Cs4KNaAt6 (C2/m)

Cs4KNaAt6 was derived from Rb2KAt3 (P-3m1; itself a constructed crystal) by replacing Rb by Cs, then replacing 50% of the K by Na in an ordered pattern.

How was it computed?
Structure relaxed by HSE06 in our DFT code. Relaxed separately: r2SCAN (our DFT code) and the machine-learned potential PET-MAD-S 1.6.

Computing times, on virtual CPUs of a shared AMD EPYC server
Method | k-points | One run
HSE06 (our DFT code) | 5×5×5 | 2.1 min on 16 CPUs
HSE06 (VASP) | 3×3×3 | not given
r2SCAN (our DFT code) | 5×5×5 | 2.4 min on 4 CPUs
rSCAN (VASP) | 5×5×5 | not given
r2SCAN-L (VASP) | 5×5×5 | not given
PBEsol0 (our DFT code) | 3×3×3 | 1.9 min on 8 CPUs
PET-MAD-S 1.6 | n/a | under 1 s on 1 CPU
One run is the wall time to compute the 12-atom cell from scratch, at fixed geometry with those k-points, plus any analysis of its bands, orbitals and charges, which differs between methods. Semilocal runs correct the energies, forces and stresses of HSE06 (VASP) for a coarse k-mesh, and a single run's time leaves them out.

Spin-orbit coupling splits the 6p bands of At by 2 eV or more, so the gaps, masses and densities of states of a method without it are rough.

What does the calculation predict?
Method | Band gap (eV) | Formation energy (eV/atom) | Volume per atom (Å³) | Bulk modulus (GPa)
HSE06 | 3.77 | −1.721 | 56.09 | n/a
r2SCAN | 3.48 | −1.730 | 55.37 | n/a
PET-MAD-S 1.6 | n/a | −1.537 | 55.98 | 10

In HSE06 the gap is direct in this ordered cell; the valence edge is mainly At p; the conduction edge is mainly At s and Cs s. Local-orbital LDA in the program CP2K disagrees on the volume per atom, giving 49.43 Å³.

What is known of its stability?
At 0 K, PBEsol in our DFT code finds no imaginary vibration at the zone centre.

Where are the atoms?
{"space_group": "C2/m (No. 12)", "abc_angstrom": [28.4, 5.379, 9.323], "angles": [90, 109.06, 90], "sites": [["Na", "2a", 0, 0, 0], ["K", "2d", 0, 0.5, 0.5], ["Cs", "4i", 0.1566, 0, 0.4877], ["Cs", "4i", 0.3379, 0, 0.0018], ["At", "4i", 0.2519, 0, 0.2583], ["At", "4i", 0.5668, 0, 0.2205], ["At", "4i", 0.0699, 0, 0.7513]]}